Relaxed structures from a DFT study of an adatom of F on the Se face on free-standing monolayer MoSSe (Janus 2H)

They can include metastable forms and reference structures, such as a clean host or a free molecule. Learned potentials proposed many of the starting structures, and made any amorphous part.

A slab (FMo36S36Se36, charge -1), relaxed in r2SCAN+rVV10:
109
Lattice="19.4219 0 0 -9.7109 16.8198 0 0 0 19" pbc="T T F"
F 9.703 14.947 7.028
Se 0 1.861 8.744
Se -1.618 4.668 8.748
Se 1.618 4.668 8.748
Se -3.239 7.474 8.748
Se 0 7.475 8.745
Se 3.239 7.474 8.748
Se -4.858 10.28 8.748
Se -1.619 10.279 8.745
Se 1.619 10.279 8.745
Se 4.859 10.281 8.748
Se -6.48 13.086 8.744
Se -3.24 13.084 8.748
Se 0 13.084 8.748
Se 3.241 13.084 8.748
Se 6.481 13.086 8.744
Se 9.711 13.088 8.731
Se -8.098 15.882 8.732
Se 8.098 15.882 8.731
Se 3.232 1.855 8.759
Se 6.47 1.866 8.759
Se 9.711 1.869 8.757
Se 12.953 1.866 8.759
Se 16.191 1.855 8.759
Se 4.855 4.668 8.754
Se 8.093 4.672 8.757
Se 11.33 4.672 8.757
Se 14.567 4.667 8.754
Se 6.478 7.478 8.754
Se 9.711 7.481 8.759
Se 12.945 7.478 8.754
Se 8.102 10.291 8.759
Se 11.32 10.29 8.759
Se -4.87 15.887 8.759
Se -1.622 15.887 8.754
Se 1.623 15.887 8.754
Se 4.871 15.887 8.759
Mo -1.615 2.803 10.44
Mo 1.615 2.803 10.44
Mo 4.851 2.803 10.447
Mo 8.091 2.802 10.447
Mo 11.331 2.802 10.447
Mo 14.571 2.803 10.448
Mo -3.235 5.607 10.44
Mo 0 5.608 10.436
Mo 3.235 5.607 10.439
Mo 6.472 5.608 10.444
Mo 9.711 5.608 10.447
Mo 12.95 5.608 10.444
Mo -4.854 8.411 10.44
Mo -1.618 8.41 10.435
Mo 1.618 8.41 10.435
Mo 4.854 8.411 10.439
Mo 8.091 8.414 10.447
Mo 11.331 8.414 10.447
Mo -6.472 11.216 10.44
Mo -3.235 11.212 10.436
Mo 0 11.212 10.435
Mo 3.236 11.212 10.436
Mo 6.473 11.216 10.44
Mo -4.857 14.014 10.44
Mo -1.619 14.014 10.44
Mo 1.619 14.014 10.44
Mo 4.857 14.014 10.44
Mo 8.102 14.021 10.43
Mo 11.321 14.021 10.43
Mo -3.24 16.816 10.447
Mo 0 16.817 10.444
Mo 3.24 16.816 10.448
Mo 9.71 16.81 10.43
Mo 9.711 11.219 10.463
Mo -6.479 16.817 10.462
Mo 6.48 16.816 10.463
S 0 1.864 11.958
S 3.229 1.875 11.972
S 6.471 1.867 11.968
S 9.711 1.866 11.967
S 12.951 1.867 11.969
S 16.194 1.875 11.972
S -1.615 4.673 11.961
S 1.615 4.673 11.961
S 4.852 4.675 11.966
S 8.09 4.673 11.967
S 11.332 4.673 11.967
S 14.571 4.675 11.966
S -3.234 7.477 11.96
S 0 7.477 11.958
S 3.234 7.477 11.96
S 6.47 7.478 11.966
S 9.711 7.479 11.968
S 12.952 7.478 11.966
S -4.852 10.281 11.961
S -1.617 10.278 11.958
S 1.617 10.278 11.958
S 4.853 10.281 11.96
S 8.083 10.283 11.972
S 11.339 10.283 11.972
S -6.478 13.084 11.958
S -3.238 13.078 11.961
S 0 13.078 11.96
S 3.238 13.078 11.961
S 6.478 13.084 11.958
S 9.711 13.093 11.966
S -8.102 15.879 11.966
S -4.854 15.875 11.971
S -1.618 15.88 11.966
S 1.619 15.88 11.966
S 4.855 15.875 11.972
S 8.103 15.879 11.967

A slab (FMo36S36Se36, charge -1), relaxed in HSE06:
109
Lattice="19.289 0 0 -9.6445 16.7047 0 0 0 19" pbc="T T F"
F 9.637 14.842 7.03
Se 9.645 12.997 8.741
Se -8.041 15.774 8.742
Se 8.042 15.774 8.741
Se 3.21 1.843 8.771
Se 16.08 1.842 8.771
Se 0 1.851 8.756
Se 6.426 1.854 8.772
Se 9.645 1.856 8.77
Se 12.863 1.854 8.771
Se -1.607 4.637 8.761
Se 1.608 4.637 8.761
Se 4.822 4.636 8.767
Se 8.037 4.64 8.77
Se 11.252 4.64 8.77
Se 14.468 4.636 8.767
Se -3.216 7.423 8.761
Se 0 7.424 8.758
Se 3.217 7.423 8.761
Se 6.433 7.427 8.767
Se 9.645 7.429 8.772
Se 12.856 7.427 8.767
Se -4.825 10.21 8.761
Se -1.608 10.209 8.758
Se 1.608 10.209 8.758
Se 4.826 10.21 8.761
Se 8.047 10.22 8.772
Se 11.242 10.22 8.772
Se -6.434 12.995 8.756
Se -3.217 12.994 8.761
Se 0 12.994 8.761
Se 3.218 12.994 8.761
Se 6.435 12.995 8.757
Se -4.836 15.779 8.771
Se -1.611 15.778 8.767
Se 1.612 15.778 8.767
Se 4.837 15.779 8.771
Mo -1.604 2.784 10.444
Mo 1.604 2.784 10.444
Mo -3.213 5.569 10.444
Mo 0 5.57 10.441
Mo 3.213 5.569 10.444
Mo 6.428 5.569 10.449
Mo 12.862 5.569 10.449
Mo -4.821 8.354 10.444
Mo -1.606 8.353 10.44
Mo 1.607 8.353 10.44
Mo 4.821 8.354 10.445
Mo -6.428 11.139 10.444
Mo -3.213 11.136 10.441
Mo 0 11.136 10.44
Mo 3.214 11.136 10.441
Mo 6.428 11.139 10.445
Mo -4.823 13.918 10.444
Mo -1.608 13.919 10.444
Mo 1.608 13.919 10.444
Mo 4.824 13.918 10.444
Mo 8.046 13.926 10.432
Mo 11.244 13.925 10.432
Mo 0 16.702 10.449
Mo 9.644 16.695 10.432
Mo 4.819 2.783 10.452
Mo 8.036 2.783 10.451
Mo 11.253 2.783 10.451
Mo 14.471 2.783 10.452
Mo 9.645 5.57 10.452
Mo 8.036 8.356 10.453
Mo 11.254 8.356 10.453
Mo 9.645 11.143 10.467
Mo -6.435 16.701 10.465
Mo -3.217 16.702 10.452
Mo 3.218 16.702 10.452
Mo 6.436 16.701 10.466
S 0 1.85 11.954
S 3.206 1.861 11.968
S 6.427 1.854 11.966
S 9.645 1.854 11.965
S 12.863 1.854 11.966
S 16.083 1.862 11.969
S -1.604 4.641 11.958
S 1.604 4.641 11.958
S 4.818 4.642 11.963
S 8.035 4.641 11.965
S 11.254 4.641 11.965
S 14.471 4.642 11.963
S -3.212 7.426 11.958
S 0 7.426 11.956
S 3.212 7.426 11.958
S 6.426 7.426 11.964
S 9.645 7.428 11.966
S 12.864 7.426 11.964
S -4.819 10.211 11.958
S -1.606 10.208 11.956
S 1.606 10.208 11.956
S 4.82 10.211 11.959
S 8.028 10.213 11.97
S 11.262 10.213 11.969
S -6.434 12.995 11.954
S -3.215 12.989 11.958
S 0 12.989 11.958
S 3.216 12.989 11.958
S 6.435 12.996 11.954
S 9.645 13.006 11.962
S -8.048 15.77 11.961
S -4.822 15.766 11.968
S -1.607 15.772 11.963
S 1.608 15.772 11.963
S 4.822 15.767 11.969
S 8.049 15.77 11.962

A slab (FMo36S36Se36, charge -2, net moment 1 μB), relaxed in r2SCAN+rVV10:
109
Lattice="19.4219 0 0 -9.7109 16.8198 0 0 0 19" pbc="T T F"
F 17.806 0.923 6.994
Se -0.005 1.866 8.765
Se 3.224 1.871 8.796
Se 6.471 1.871 8.793
Se 9.716 1.871 8.793
Se 12.962 1.871 8.796
Se 16.192 1.867 8.766
Se -1.619 4.665 8.783
Se 1.614 4.661 8.795
Se 4.852 4.67 8.798
Se 8.093 4.672 8.797
Se 11.334 4.67 8.799
Se 14.571 4.66 8.796
Se -3.237 7.472 8.789
Se 0 7.472 8.788
Se 3.236 7.471 8.794
Se 6.473 7.476 8.797
Se 9.711 7.476 8.797
Se 12.949 7.472 8.794
Se -4.857 10.278 8.789
Se -1.618 10.278 8.786
Se 1.621 10.278 8.789
Se 4.859 10.282 8.794
Se 8.092 10.284 8.797
Se 11.326 10.281 8.794
Se -6.476 13.084 8.788
Se -3.236 13.082 8.785
Se 0.002 13.083 8.786
Se 3.241 13.084 8.788
Se 6.483 13.093 8.796
Se 9.703 13.093 8.797
Se -8.099 15.89 8.78
Se -4.858 15.888 8.788
Se -1.618 15.888 8.789
Se 1.623 15.887 8.789
Se 4.863 15.89 8.782
Se 8.093 15.893 8.764
Mo 6.473 0 10.477
Mo 9.714 0 10.479
Mo 12.953 0 10.476
Mo 16.197 0.006 10.464
Mo 19.413 0.006 10.464
Mo 1.611 2.801 10.494
Mo 4.853 2.799 10.485
Mo 8.093 2.801 10.481
Mo 11.334 2.799 10.485
Mo 14.574 2.801 10.496
Mo 17.804 2.792 10.464
Mo -3.235 5.604 10.477
Mo -0.002 5.605 10.478
Mo 3.232 5.604 10.483
Mo 6.472 5.606 10.484
Mo 9.713 5.606 10.486
Mo 12.955 5.606 10.484
Mo -4.854 8.41 10.479
Mo -1.617 8.41 10.474
Mo 1.616 8.41 10.478
Mo 4.853 8.411 10.484
Mo 8.092 8.412 10.483
Mo 11.331 8.411 10.482
Mo -6.474 11.215 10.476
Mo -3.236 11.214 10.474
Mo 0 11.214 10.475
Mo 3.237 11.216 10.477
Mo 6.475 11.218 10.485
Mo 9.711 11.218 10.485
Mo -8.091 14.022 10.476
Mo -4.854 14.016 10.475
Mo -1.618 14.016 10.473
Mo 1.62 14.016 10.475
Mo 4.856 14.02 10.478
Mo 8.092 14.026 10.494
Mo -6.478 16.818 10.475
S -0.01 1.864 11.998
S 3.235 1.86 12.004
S 6.475 1.865 12.001
S 9.712 1.866 12.001
S 12.95 1.86 12.006
S 16.198 1.863 11.998
S -1.619 4.664 11.992
S 1.611 4.675 12.005
S 4.852 4.671 12.003
S 8.092 4.669 12.002
S 11.335 4.67 12.003
S 14.574 4.676 12.006
S -3.232 7.475 11.996
S -0.003 7.476 11.997
S 3.232 7.475 12.001
S 6.473 7.477 12.003
S 9.712 7.478 12.003
S 12.951 7.476 12.002
S -4.854 10.282 11.996
S -1.619 10.279 11.994
S 1.618 10.281 11.996
S 4.852 10.283 12.001
S 8.092 10.282 12.004
S 11.333 10.282 12.001
S -6.473 13.085 11.995
S -3.234 13.082 11.993
S 0 13.083 11.994
S 3.237 13.085 11.997
S 6.469 13.088 12.005
S 9.718 13.09 12.004
S -8.098 15.89 11.992
S -4.858 15.884 11.994
S -1.619 15.882 11.995
S 1.623 15.883 11.996
S 4.864 15.891 11.992
S 8.093 15.898 11.999

A slab (FMo36S36Se36, charge +1), relaxed in HSE06:
109
Lattice="19.289 0 0 -9.6445 16.7047 0 0 0 19" pbc="T T F"
F 8.047 15.771 7.157
Se 0.027 1.887 8.619
Se 3.236 1.859 8.632
Se 6.442 1.854 8.63
Se 9.648 1.854 8.629
Se 12.854 1.859 8.63
Se 16.064 1.887 8.618
Se -1.599 4.639 8.634
Se 4.835 4.638 8.63
Se 8.045 4.636 8.631
Se 11.256 4.638 8.629
Se 1.623 4.651 8.627
Se 14.467 4.651 8.626
Se -3.206 7.422 8.63
Se 0.008 7.422 8.63
Se 3.223 7.42 8.63
Se 6.438 7.415 8.63
Se 9.653 7.415 8.63
Se 12.868 7.42 8.63
Se -4.812 10.203 8.631
Se -1.6 10.204 8.633
Se 1.613 10.203 8.63
Se 4.821 10.19 8.627
Se 8.045 10.189 8.632
Se 11.269 10.19 8.627
Se -6.418 12.986 8.636
Se -3.205 12.986 8.631
Se 0.006 12.986 8.63
Se 3.22 12.986 8.634
Se 6.416 12.954 8.619
Se 9.675 12.954 8.62
Se -7.988 15.77 8.62
Se -4.797 15.771 8.627
Se -1.6 15.772 8.63
Se 1.598 15.771 8.626
Se 4.79 15.77 8.619
Se 8.046 15.772 8.9
Mo 0.096 0.046 10.317
Mo 15.994 0.046 10.316
Mo -1.599 2.773 10.313
Mo 1.621 2.797 10.312
Mo 4.838 2.784 10.314
Mo 8.045 2.781 10.315
Mo 11.253 2.784 10.313
Mo 14.469 2.798 10.31
Mo -3.212 5.566 10.313
Mo 0.013 5.566 10.313
Mo 3.227 5.566 10.314
Mo 6.439 5.563 10.315
Mo 9.652 5.563 10.315
Mo 12.863 5.566 10.314
Mo -4.814 8.348 10.315
Mo -1.599 8.347 10.315
Mo 1.616 8.348 10.314
Mo 4.83 8.342 10.314
Mo 8.045 8.339 10.314
Mo 11.26 8.342 10.315
Mo -6.422 11.126 10.315
Mo -3.208 11.132 10.316
Mo 0.009 11.132 10.315
Mo 3.223 11.126 10.313
Mo 6.425 11.118 10.312
Mo 9.665 11.118 10.312
Mo 8.045 13.814 10.317
Mo -8.035 13.92 10.315
Mo -4.809 13.919 10.315
Mo -1.599 13.916 10.315
Mo 1.611 13.919 10.313
Mo 4.836 13.92 10.314
Mo -6.403 16.696 10.312
Mo -3.202 16.703 10.315
Mo 0.003 16.703 10.314
Mo 3.204 16.696 10.31
S 0.027 1.877 11.842
S 3.231 1.856 11.825
S 6.441 1.854 11.832
S 9.65 1.854 11.832
S 12.859 1.856 11.824
S 16.063 1.877 11.842
S -1.599 4.635 11.825
S 1.622 4.645 11.832
S 4.834 4.637 11.832
S 8.045 4.636 11.831
S 11.256 4.637 11.832
S 14.468 4.645 11.831
S -3.207 7.42 11.831
S 0.009 7.42 11.831
S 3.223 7.42 11.831
S 6.438 7.416 11.832
S 9.652 7.416 11.832
S 12.867 7.419 11.832
S -4.814 10.203 11.832
S -1.599 10.204 11.831
S 1.616 10.203 11.831
S 4.825 10.193 11.832
S 8.045 10.194 11.825
S 11.265 10.193 11.833
S -6.422 12.988 11.826
S -3.206 12.988 11.832
S 0.008 12.988 11.831
S 3.224 12.989 11.825
S 6.425 12.959 11.842
S 9.665 12.959 11.843
S -7.998 15.776 11.844
S -4.802 15.773 11.833
S -1.599 15.773 11.832
S 1.604 15.773 11.831
S 4.798 15.776 11.842
S 8.045 15.772 11.76

A slab (FMo36S36Se36, net moment 1 μB), relaxed in HSE06:
109
Lattice="19.289 0 0 -9.6445 16.7047 0 0 0 19" pbc="T T F"
F 8.821 15.327 7.02
Se -0.007 1.871 8.756
Se 3.212 1.858 8.771
Se 6.424 1.86 8.778
Se 9.636 1.862 8.782
Se 12.846 1.864 8.783
Se 16.055 1.869 8.776
Se -1.618 4.646 8.77
Se 1.602 4.647 8.767
Se 4.817 4.644 8.773
Se 8.031 4.644 8.779
Se 11.243 4.645 8.782
Se 14.454 4.648 8.778
Se -3.223 7.429 8.775
Se -0.008 7.43 8.77
Se 3.208 7.428 8.77
Se 6.424 7.427 8.773
Se 9.639 7.428 8.778
Se 12.852 7.428 8.779
Se -4.827 10.211 8.776
Se -1.614 10.213 8.774
Se 1.599 10.213 8.77
Se 4.813 10.21 8.767
Se 8.034 10.21 8.771
Se 11.249 10.208 8.775
Se -6.43 12.993 8.772
Se -3.219 12.996 8.776
Se -0.008 12.998 8.775
Se 3.204 12.999 8.77
Se 6.414 12.992 8.756
Se 9.654 12.976 8.762
Se -8.018 15.777 8.762
Se -4.823 15.779 8.776
Se -1.614 15.782 8.779
Se 1.595 15.784 8.778
Se 4.802 15.787 8.776
Se 8.054 15.767 8.774
Mo 0.006 0.001 10.429
Mo 1.598 2.789 10.446
Mo 17.674 2.785 10.448
Mo 6.421 11.142 10.446
Mo 4.818 13.927 10.448
Mo 8.04 13.916 10.429
Mo 11.248 13.923 10.45
Mo 3.212 0.002 10.457
Mo 6.423 0.004 10.461
Mo 9.635 0.005 10.463
Mo 12.845 0.005 10.463
Mo 16.044 0.018 10.47
Mo 4.814 2.789 10.457
Mo 8.028 2.789 10.463
Mo 11.241 2.79 10.465
Mo 14.456 2.794 10.463
Mo -0.006 5.572 10.451
Mo 3.208 5.572 10.452
Mo 6.421 5.573 10.458
Mo 9.636 5.574 10.463
Mo 12.851 5.575 10.463
Mo 16.066 5.573 10.457
Mo -1.613 8.356 10.456
Mo 1.601 8.356 10.452
Mo 4.815 8.357 10.452
Mo 8.029 8.357 10.457
Mo 11.245 8.357 10.461
Mo 14.461 8.356 10.46
Mo -3.22 11.14 10.458
Mo -0.006 11.14 10.456
Mo 3.208 11.14 10.451
Mo 9.642 11.139 10.456
Mo 12.855 11.139 10.458
Mo -4.827 13.924 10.458
Mo -1.614 13.924 10.46
Mo 1.6 13.926 10.457
S 8.034 15.779 11.946
S -0.006 1.854 11.956
S 3.202 1.861 11.968
S 6.419 1.861 11.976
S 9.634 1.861 11.98
S 12.85 1.862 11.98
S 16.066 1.868 11.98
S -1.611 4.641 11.966
S 1.6 4.642 11.965
S 4.812 4.646 11.972
S 8.026 4.647 11.977
S 11.242 4.647 11.98
S 14.46 4.649 11.978
S -3.219 7.428 11.974
S -0.005 7.427 11.969
S 3.208 7.429 11.968
S 6.42 7.431 11.972
S 9.635 7.432 11.976
S 12.853 7.431 11.978
S -4.827 10.213 11.975
S -1.612 10.211 11.972
S 1.603 10.212 11.969
S 4.817 10.215 11.965
S 8.026 10.217 11.968
S 11.247 10.214 11.975
S -6.437 12.997 11.97
S -3.221 12.995 11.975
S -0.005 12.995 11.974
S 3.213 12.996 11.966
S 6.429 12.999 11.956
S 9.637 13.001 11.965
S -8.048 15.779 11.965
S -4.829 15.779 11.975
S -1.616 15.779 11.978
S 1.596 15.778 11.978
S 4.808 15.778 11.98

A slab (FMo36S36Se36, charge -1), relaxed in HSE06:
109
Lattice="19.289 0 0 -9.6445 16.7047 0 0 0 19" pbc="T T F"
F 9.631 14.856 7.032
Se 9.638 13.002 8.74
Se -8.048 15.778 8.74
Se 8.035 15.778 8.741
Se 3.203 1.846 8.769
Se 16.073 1.846 8.771
Se -0.007 1.854 8.756
Se 6.419 1.858 8.77
Se 9.638 1.86 8.768
Se 12.857 1.857 8.771
Se -1.614 4.641 8.76
Se 1.601 4.641 8.759
Se 4.815 4.64 8.764
Se 8.031 4.644 8.768
Se 11.245 4.644 8.768
Se 14.461 4.639 8.766
Se -3.223 7.427 8.76
Se -0.007 7.428 8.756
Se 3.21 7.427 8.759
Se 6.426 7.431 8.765
Se 9.638 7.433 8.77
Se 12.849 7.431 8.765
Se -4.832 10.214 8.759
Se -1.614 10.213 8.756
Se 1.601 10.213 8.756
Se 4.818 10.214 8.759
Se 8.04 10.224 8.769
Se 11.236 10.224 8.769
Se -6.44 12.999 8.755
Se -3.224 12.998 8.759
Se -0.006 12.999 8.76
Se 3.211 12.998 8.76
Se 6.428 13 8.755
Se -4.844 15.783 8.769
Se -1.618 15.782 8.765
Se 1.605 15.782 8.766
Se 4.831 15.783 8.771
Mo 6.42 0.001 10.45
Mo 9.638 0.002 10.447
Mo -1.611 2.788 10.444
Mo 1.598 2.788 10.442
Mo 4.811 2.787 10.45
Mo 8.029 2.787 10.449
Mo -0.007 5.574 10.439
Mo 3.206 5.573 10.442
Mo 6.421 5.573 10.446
Mo 9.638 5.574 10.449
Mo 12.855 5.573 10.447
Mo 16.069 5.573 10.443
Mo -1.613 8.357 10.438
Mo 1.6 8.357 10.438
Mo 4.814 8.358 10.442
Mo 8.029 8.36 10.45
Mo 11.246 8.36 10.45
Mo 14.461 8.358 10.442
Mo -6.434 11.143 10.442
Mo -3.22 11.14 10.439
Mo -0.007 11.14 10.438
Mo 3.207 11.14 10.439
Mo 6.422 11.143 10.443
Mo -4.83 13.922 10.442
Mo -1.614 13.923 10.442
Mo 1.601 13.923 10.443
Mo 4.817 13.922 10.444
Mo 8.039 13.929 10.431
Mo 11.238 13.929 10.43
Mo 9.638 16.699 10.431
Mo 3.202 0.001 10.464
Mo 12.856 0.001 10.451
Mo 16.074 0 10.465
Mo 11.247 2.787 10.45
Mo 14.464 2.787 10.452
Mo 9.638 11.147 10.464
S -0.006 1.855 11.953
S 3.2 1.866 11.967
S 6.42 1.858 11.963
S 9.637 1.858 11.963
S 12.856 1.858 11.965
S 16.077 1.866 11.968
S -1.61 4.646 11.957
S 1.598 4.645 11.956
S 4.812 4.646 11.961
S 8.028 4.645 11.963
S 11.247 4.646 11.963
S 14.464 4.647 11.962
S -3.219 7.43 11.956
S -0.007 7.43 11.954
S 3.205 7.43 11.956
S 6.419 7.43 11.961
S 9.638 7.432 11.964
S 12.856 7.431 11.961
S -4.826 10.215 11.956
S -1.613 10.212 11.954
S 1.599 10.212 11.954
S 4.813 10.214 11.956
S 8.021 10.217 11.967
S 11.255 10.217 11.966
S -6.44 12.999 11.952
S -3.222 12.993 11.956
S -0.007 12.993 11.956
S 3.209 12.993 11.957
S 6.428 12.999 11.953
S 9.638 13.01 11.96
S -8.055 15.774 11.96
S -4.828 15.77 11.966
S -1.615 15.776 11.961
S 1.601 15.776 11.962
S 4.815 15.77 11.968
S 8.043 15.774 11.961

A slab (FMo36S36Se36, charge +1), relaxed in rev-vdW-DF2:
109
Lattice="19.416 0 0 -9.708 16.8147 0 0 0 19" pbc="T T F"
F 8.092 15.882 7.109
Se 0.017 1.903 8.624
Se 3.249 1.876 8.634
Se 6.476 1.871 8.632
Se 9.704 1.871 8.632
Se 12.932 1.875 8.635
Se 16.163 1.903 8.624
Se -1.618 4.675 8.637
Se 1.626 4.685 8.63
Se 4.858 4.673 8.632
Se 8.09 4.671 8.633
Se 11.322 4.673 8.632
Se 14.554 4.685 8.63
Se -3.235 7.475 8.634
Se 0 7.475 8.634
Se 3.236 7.473 8.634
Se 6.472 7.468 8.633
Se 9.708 7.468 8.632
Se 12.944 7.473 8.633
Se -4.852 10.275 8.633
Se -1.617 10.276 8.637
Se 1.616 10.275 8.635
Se 4.845 10.262 8.631
Se 8.089 10.261 8.634
Se 11.334 10.262 8.629
Se 6.45 13.046 8.625
Se 9.729 13.046 8.623
Se -6.469 13.077 8.635
Se -3.234 13.077 8.633
Se -0.001 13.077 8.634
Se 3.233 13.076 8.639
Se -8.052 15.879 8.623
Se -4.838 15.881 8.629
Se -1.618 15.881 8.633
Se 1.602 15.88 8.631
Se 4.815 15.878 8.626
Se 8.09 15.881 8.91
Mo 0.085 0.049 10.346
Mo 6.477 0.004 10.341
Mo 9.703 0.003 10.342
Mo 16.096 0.049 10.347
Mo 1.624 2.819 10.34
Mo 4.861 2.807 10.341
Mo 8.09 2.804 10.342
Mo 11.319 2.807 10.342
Mo 14.557 2.819 10.34
Mo 17.798 2.796 10.343
Mo 0.005 5.607 10.342
Mo 3.241 5.607 10.342
Mo 6.473 5.604 10.342
Mo 9.707 5.604 10.342
Mo 12.939 5.607 10.342
Mo 16.175 5.607 10.341
Mo -4.855 8.407 10.341
Mo -1.618 8.406 10.343
Mo 1.619 8.407 10.343
Mo 4.855 8.401 10.343
Mo 8.09 8.399 10.341
Mo 11.325 8.402 10.341
Mo -3.237 11.21 10.342
Mo 0.001 11.21 10.344
Mo 3.237 11.205 10.343
Mo 6.461 11.197 10.341
Mo 9.719 11.197 10.339
Mo 12.943 11.205 10.34
Mo 8.09 13.915 10.347
Mo -4.85 14.016 10.34
Mo -1.618 14.013 10.342
Mo 1.614 14.016 10.343
Mo 4.859 14.016 10.345
Mo 11.32 14.016 10.341
Mo -6.455 16.812 10.339
Mo 3.219 16.811 10.341
S 8.091 15.881 11.822
S 0.017 1.893 11.89
S 3.244 1.872 11.871
S 6.475 1.871 11.878
S 9.705 1.871 11.878
S 12.936 1.873 11.872
S 16.164 1.893 11.891
S -1.618 4.671 11.872
S 1.625 4.679 11.878
S 4.858 4.672 11.878
S 8.09 4.671 11.877
S 11.322 4.672 11.878
S 14.555 4.68 11.877
S -3.237 7.473 11.877
S 0.001 7.473 11.878
S 3.237 7.472 11.878
S 6.473 7.469 11.878
S 9.708 7.469 11.877
S 12.943 7.473 11.876
S -4.855 10.275 11.876
S -1.619 10.276 11.877
S 1.618 10.274 11.878
S 4.85 10.265 11.879
S 8.09 10.267 11.872
S 11.33 10.266 11.876
S -6.473 13.079 11.869
S -3.236 13.079 11.876
S -0.001 13.079 11.878
S 3.236 13.078 11.873
S 6.46 13.052 11.891
S 9.722 13.052 11.889
S -8.06 15.882 11.889
S -4.844 15.882 11.876
S -1.618 15.882 11.877
S 1.607 15.882 11.878
S 4.825 15.883 11.891

A slab (FMo36S36Se36, net moment 1 μB), relaxed in rev-vdW-DF2:
109
Lattice="19.416 0 0 -9.708 16.8147 0 0 0 19" pbc="T T F"
F 9.038 15.33 6.984
Se -0.002 1.875 8.745
Se 6.465 13.077 8.745
Se 8.119 15.864 8.737
Se 3.239 1.865 8.76
Se 6.473 1.868 8.767
Se 9.707 1.87 8.771
Se 12.939 1.871 8.773
Se 16.171 1.868 8.77
Se -1.623 4.67 8.76
Se 1.619 4.673 8.755
Se 4.856 4.67 8.761
Se 8.091 4.67 8.768
Se 11.324 4.671 8.771
Se 14.557 4.672 8.768
Se -3.238 7.473 8.763
Se -0.001 7.474 8.757
Se 3.237 7.473 8.757
Se 6.474 7.472 8.761
Se 9.709 7.473 8.767
Se 12.943 7.473 8.767
Se -4.852 10.274 8.763
Se -1.618 10.276 8.762
Se 1.617 10.277 8.757
Se 4.852 10.274 8.755
Se 8.094 10.274 8.76
Se 11.328 10.273 8.764
Se -6.467 13.075 8.757
Se -3.234 13.077 8.763
Se -0.001 13.08 8.763
Se 3.234 13.083 8.76
Se 9.72 13.059 8.753
Se -8.068 15.88 8.753
Se -4.851 15.88 8.764
Se -1.619 15.882 8.767
Se 1.614 15.884 8.768
Se 4.85 15.889 8.77
Mo 8.099 14.019 10.441
Mo 9.707 16.804 10.442
Mo 3.24 -0.001 10.472
Mo 6.471 0 10.474
Mo 9.705 0 10.477
Mo 12.939 0.001 10.479
Mo 16.164 0.009 10.494
Mo 1.614 2.803 10.46
Mo 4.852 2.804 10.47
Mo 8.088 2.803 10.476
Mo 11.323 2.804 10.479
Mo 14.559 2.806 10.479
Mo 17.798 2.796 10.463
Mo -3.238 5.605 10.47
Mo 0.001 5.605 10.464
Mo 3.236 5.605 10.465
Mo 6.47 5.606 10.471
Mo 9.706 5.607 10.476
Mo 12.942 5.607 10.476
Mo -4.853 8.408 10.472
Mo -1.617 8.407 10.468
Mo 1.618 8.407 10.464
Mo 4.854 8.407 10.465
Mo 8.088 8.409 10.47
Mo 11.326 8.408 10.474
Mo -6.47 11.21 10.469
Mo -3.234 11.209 10.47
Mo 0.001 11.209 10.468
Mo 3.236 11.21 10.464
Mo 6.47 11.213 10.46
Mo 9.711 11.207 10.473
Mo -8.088 14.011 10.462
Mo -4.853 14.01 10.469
Mo -1.618 14.011 10.472
Mo 1.617 14.014 10.471
Mo 4.86 14.015 10.463
S 0 1.86 11.986
S 3.229 1.87 12
S 6.467 1.869 12.008
S 9.704 1.869 12.012
S 12.941 1.87 12.013
S 16.178 1.874 12.016
S -1.615 4.667 11.996
S 1.617 4.669 11.996
S 4.85 4.673 12.003
S 8.086 4.673 12.008
S 11.323 4.674 12.011
S 14.562 4.676 12.009
S -3.233 7.473 12.004
S 0.002 7.472 11.999
S 3.236 7.473 11.998
S 6.469 7.475 12.003
S 9.705 7.477 12.008
S 12.945 7.476 12.008
S -4.852 10.277 12.004
S -1.615 10.274 12.002
S 1.62 10.274 11.999
S 4.855 10.278 11.996
S 8.085 10.281 12.001
S 11.329 10.279 12.005
S -6.473 13.079 12.001
S -3.236 13.076 12.005
S 0.001 13.076 12.004
S 3.241 13.078 11.997
S 6.479 13.083 11.986
S 9.706 13.088 11.994
S -8.099 15.878 11.995
S -4.855 15.876 12.005
S -1.62 15.878 12.009
S 1.614 15.878 12.009
S 4.848 15.879 12.016
S 8.095 15.878 11.993
